Relaxed surfaces of Ga2InLi3O6 (C2/m)

Miller indices refer to the conventional cell with roughly a = 5.2 Å, b = 9.0 Å, c = 5.2 Å, beta = 109.7°. A slab's termination, or an adsorbate's site, needn't be the most stable one. Unless it was free, the lattice is the bulk crystal's, which may come from another functional.

A (131) slab (10 Ga, 5 In, 15 Li and 30 O atoms), relaxed in r2SCAN+rVV10:
60
Lattice="6.6772 0 0 2.5804 7.9929 0 0 0 23.0331" pbc="T T F"
O 6.191 2.464 7.147
O 3.596 7.559 7.148
In 5.765 0.411 7.232
O 2.593 3.815 7.241
Li 1.814 1.483 7.281
Li 6.864 4.418 7.263
O 4.895 5.011 7.346
O 3.755 1.178 7.391
Ga 4.438 3.129 7.426
Ga 3.1 5.73 7.433
O 7.819 6.306 7.388
Li 5.526 6.905 7.394
O 5.592 0.315 9.421
Ga 3.716 1.022 9.396
O 4.331 2.935 9.38
In 2.295 3.675 9.377
Li 5.061 5.003 9.406
O 2.901 5.764 9.39
Ga 7.659 6.374 9.392
O 5.787 7.084 9.369
O 1.77 1.6 9.476
Li 6.273 2.346 9.495
O 6.997 4.472 9.502
Li 3.556 7.719 9.469
O 3.587 1.091 11.41
O 7.622 6.243 11.417
Li 5.757 0.337 11.48
Ga 1.676 1.681 11.514
O 6.486 2.413 11.497
Li 4.328 3.016 11.517
O 2.17 3.619 11.536
Ga 6.98 4.35 11.519
In 5.618 7.012 11.517
O 5.069 4.94 11.623
Li 2.9 5.695 11.553
O 3.614 7.781 11.617
O 1.66 1.559 13.531
Li 2.383 3.685 13.538
O 5.755 0.268 13.643
Li 3.595 1.029 13.627
O 6.886 4.432 13.557
Ga 4.94 5.01 13.637
O 3.064 5.716 13.612
Li 7.681 6.305 13.564
Ga 3.577 7.651 13.641
In 6.361 2.356 13.656
O 4.326 3.097 13.653
O 5.45 6.94 13.664
Ga 5.556 0.301 15.6
Ga 4.218 2.902 15.607
O 4.901 4.853 15.642
Li 5.71 7.119 15.639
O 3.418 7.718 15.646
O 3.761 1.021 15.687
Li 1.792 1.613 15.77
O 6.064 2.216 15.792
Li 6.843 4.549 15.752
In 2.891 5.62 15.801
O 2.465 3.567 15.887
O 7.641 6.465 15.885

A (10-1) slab (10 Ga, 5 In, 15 Li and 30 O atoms), relaxed in r2SCAN+rVV10:
60
Lattice="5.9769 0 0 0 9.0078 0 0 0 22.9323" pbc="T T F"
O 1.358 2.882 7.118
O 1.358 6.126 7.118
O 4.766 0 7.207
In 0.023 4.504 7.209
O 1.396 0 7.344
Li 2.888 1.585 7.253
Li 2.909 4.504 7.343
Li 2.888 7.423 7.253
Ga 0.116 1.459 7.398
O 4.57 2.889 7.352
O 4.57 6.118 7.352
Ga 0.116 7.549 7.398
O 5.896 1.593 9.344
Ga 4.465 3.013 9.348
O 3.103 4.504 9.304
Ga 4.465 5.994 9.348
O 5.896 7.414 9.344
Li 1.481 0 9.413
In 4.431 0 9.352
Li 1.447 2.93 9.408
O 5.807 4.504 9.395
Li 1.447 6.078 9.408
O 3.017 1.611 9.455
O 3.017 7.397 9.455
O 1.612 0 11.428
O 4.375 2.915 11.364
O 4.375 6.093 11.364
O 4.274 0 11.504
Ga 2.943 1.504 11.466
Li 5.932 1.601 11.466
In 2.943 4.504 11.466
Li 5.932 4.504 11.466
Li 5.932 7.407 11.466
Ga 2.943 7.504 11.466
O 1.511 2.915 11.568
O 1.511 6.093 11.568
Li 4.406 0 13.519
O 2.869 1.611 13.478
Li 4.439 2.93 13.525
O 0.079 4.504 13.538
Li 4.439 6.078 13.525
O 2.869 7.397 13.478
In 1.455 0 13.58
O 5.967 1.593 13.589
Ga 1.421 3.013 13.585
O 2.783 4.504 13.628
Ga 1.421 5.994 13.585
O 5.967 7.414 13.589
Ga 5.77 1.459 15.534
Ga 5.77 7.549 15.534
O 4.49 0 15.588
O 1.316 2.889 15.58
Li 2.977 4.504 15.59
O 1.316 6.118 15.58
O 1.121 0 15.726
Li 2.998 1.585 15.68
In 5.863 4.504 15.724
Li 2.998 7.423 15.68
O 4.528 2.882 15.814
O 4.528 6.126 15.814
